Relaxed point defects in MnNb3O6 (P6322)

Each is one defect in a periodic cell, named by the atoms that it adds and removes. Nearby atoms may have rearranged, and its site needn't be the most stable one. Unless it was free, the lattice is the bulk crystal's, which may come from another functional.

One O vacancy (Mn8Nb24O47, net moment 36.6 μB), relaxed in r2SCAN:
79
Lattice="-10.1736 0 0 5.0868 -8.8106 0 0 0 10.8744" pbc="T T T"
Nb 1.677 -8.808 0.023
Nb -5.901 -7.34 0.017
Nb -3.39 -5.813 0.009
Nb 1.718 -5.819 0.012
Nb -5.949 -4.4 0.023
Nb -0.864 -4.382 0.012
Nb -8.448 -2.936 0.031
Nb -3.366 -2.932 0.016
Nb -0.839 -1.429 0.024
Nb -5.915 -1.435 0.056
Nb -8.51 -0.011 0.058
O -4.217 -7.289 1.274
O 0.834 -7.27 1.263
O -6.723 -5.874 1.271
O -1.623 -5.907 1.254
O -4.258 -4.429 1.272
O 0.821 -4.422 1.273
O -6.777 -2.855 1.303
O -1.707 -2.875 1.27
O -4.197 -1.458 1.282
O -9.267 -1.448 1.306
O -1.72 -0.016 1.275
Mn -5.086 -5.868 2.736
Mn 0.02 -5.834 2.744
Mn -7.704 -1.597 2.748
Mn -2.534 -1.462 2.737
O -5.924 -7.298 4.195
O -0.833 -7.295 4.186
O -3.447 -5.889 4.192
O 1.644 -5.889 4.203
O -5.905 -4.452 4.201
O -0.814 -4.447 4.203
O -8.473 -2.909 4.193
O -3.376 -2.897 4.198
O -6.008 -1.494 4.174
O -0.901 -1.491 4.2
O -8.443 -0.067 4.171
O -3.357 -0.045 4.192
Nb -4.258 -7.377 5.437
Nb 0.824 -7.376 5.446
Nb -1.713 -5.856 5.447
Nb -4.257 -1.449 5.438
Nb 0.829 -1.449 5.447
Nb -6.757 -0.012 5.429
Nb -1.669 -0.011 5.448
Nb 3.377 -5.853 5.453
Nb -4.212 -4.415 5.453
Nb 0.872 -4.422 5.463
Nb -6.802 -2.973 5.45
Nb -1.719 -2.969 5.456
O -3.357 -8.781 6.685
O 1.724 -8.777 6.694
O -0.909 -7.348 6.691
O 4.185 -7.344 6.699
O -3.377 -5.942 6.695
O 1.713 -5.94 6.705
O -5.901 -4.368 6.704
O -0.818 -4.37 6.707
O -3.455 -2.929 6.701
O 1.638 -2.932 6.704
O -5.923 -1.523 6.689
O -0.831 -1.525 6.703
Mn -2.542 -7.372 8.163
Mn 2.558 -7.35 8.164
Mn -5.095 -2.909 8.173
Mn 0.007 -2.926 8.171
O 3.373 -8.745 9.641
O -4.144 -7.324 9.648
O 0.922 -7.327 9.626
O -1.729 -5.923 9.622
O 3.381 -5.911 9.636
O -4.268 -4.338 9.639
O 0.827 -4.332 9.64
O -1.629 -2.905 9.633
O -4.266 -1.487 9.644
O -1.731 -8.738 9.681
O -6.724 -2.891 9.655
O 0.853 -1.493 9.661
Nb -0.774 -7.302 10.867
